K2HgTe2 (I4/mmm)

K2HgTe2 was built from Cs2HgTe2 (I4/mmm; itself a constructed crystal) by replacing Cs by K.

Method
HSE06: hybrid DFT (VASP), gave the structure
G0W0@PBEsol: many-body GW (VASP), at the HSE06 geometry
r2SCAN: meta-GGA DFT (VASP), relaxed for itself

Computing times, on virtual CPUs of a shared Intel Xeon server
Method | k-points | One run
HSE06 (VASP) | 3×3×3 | 5.5 min on 1 CPU
r2SCAN (VASP) | 5×5×5 | 2 min on 1 CPU
r2SCAN+D3(BJ) (VASP) | 5×5×5 | 3.6 min on 1 CPU
rMGGAC (VASP) | 5×5×5 | 18 min on 1 CPU
HSEsol (VASP) | 3×3×3 | 3.2 min on 1 CPU
G0W0@PBEsol (VASP) | 3×3×3 | 6.2 min on 12 CPUs
evGW0@r2SCAN (VASP) | 2×2×2 | 6.8 min on 8 CPUs
One run is the wall time to compute the 5-atom cell from scratch, at fixed geometry with those k-points, plus any analysis of its bands, orbitals and charges, which differs between methods. Semilocal runs correct the energies, forces and stresses of HSE06 (VASP) for a coarse k-mesh, and a single run's time leaves them out.

The G0W0@PBEsol gap is rough, as its basis and k-mesh aren't fully converged. Spin-orbit coupling is left out of the properties listed below, though the crystal holds Hg and Te. Optical values are for the mean permittivity over polarisations, from direct transitions, broadened by 0.1 eV or more, and lack excitons, local fields and phonons. They have a k-mesh of their own (8×8×8), which can leave them a few per cent off. For G0W0@PBEsol they come from the transitions of r2SCAN, all moved by the difference between the direct gaps, which can jump by a few tenths of an eV where that gap changes its k-point or its bands. For HSE06 they come from its own bands, often on a coarser mesh. The onset of absorption is not the band gap. In tests on known crystals, it was typically 23% too low in PBEsol and 8% too low in r2SCAN, but 9% too high with the hybrid HSE06. In tests on transparent crystals, the index at 589 nm was typically 11% too high in PBEsol and 6% too high in r2SCAN, and 3 or 4% off with the hybrid HSE06. The HSE06 k-mesh is coarse, which can put its gap about 0.1 eV off.

Structure
The crystal is tetragonal, I4/mmm (No. 139), with a = 5.082 Å, c = 18.286 Å. Its sites are Te 4e (0, 0, 0.1429); K 4e (0, 0, 0.3415); Hg 2a (0, 0, 0). K has 5 Te at 3.61 to 3.63 Å.

Stability
At 0 K, PBEsol in the program VASP finds a vibration that is very soft or unstable.

Properties
Band gap (eV): HSE06 gives 2.18, G0W0@PBEsol gives 2.82, r2SCAN gives 1.71
Formation energy (eV/atom): HSE06 gives −0.849, r2SCAN gives −0.863
Volume per atom (Å³): HSE06 gives 47.23, r2SCAN gives 46.24
Onset of strong absorption (10 per μm), in eV: HSE06 gives 3.65, G0W0@PBEsol gives 4.19, r2SCAN gives 3.13
Reflectance at 589 nm (%): HSE06 gives 13.1, G0W0@PBEsol gives 11.9, r2SCAN gives 16.2
Refractive index at 589 nm: HSE06 gives 2.14, G0W0@PBEsol gives 2.05, r2SCAN gives 2.35

In HSE06 the gap is indirect. The self-consistent evGW0@r2SCAN in the program VASP gives a band gap of 3.32 eV. Local-orbital LDA in the program SIESTA disagrees on the volume per atom, giving 40.45 Å³. PBEsol+D3(BJ) in the program GPAW disagrees on the volume per atom, giving 40.68 Å³.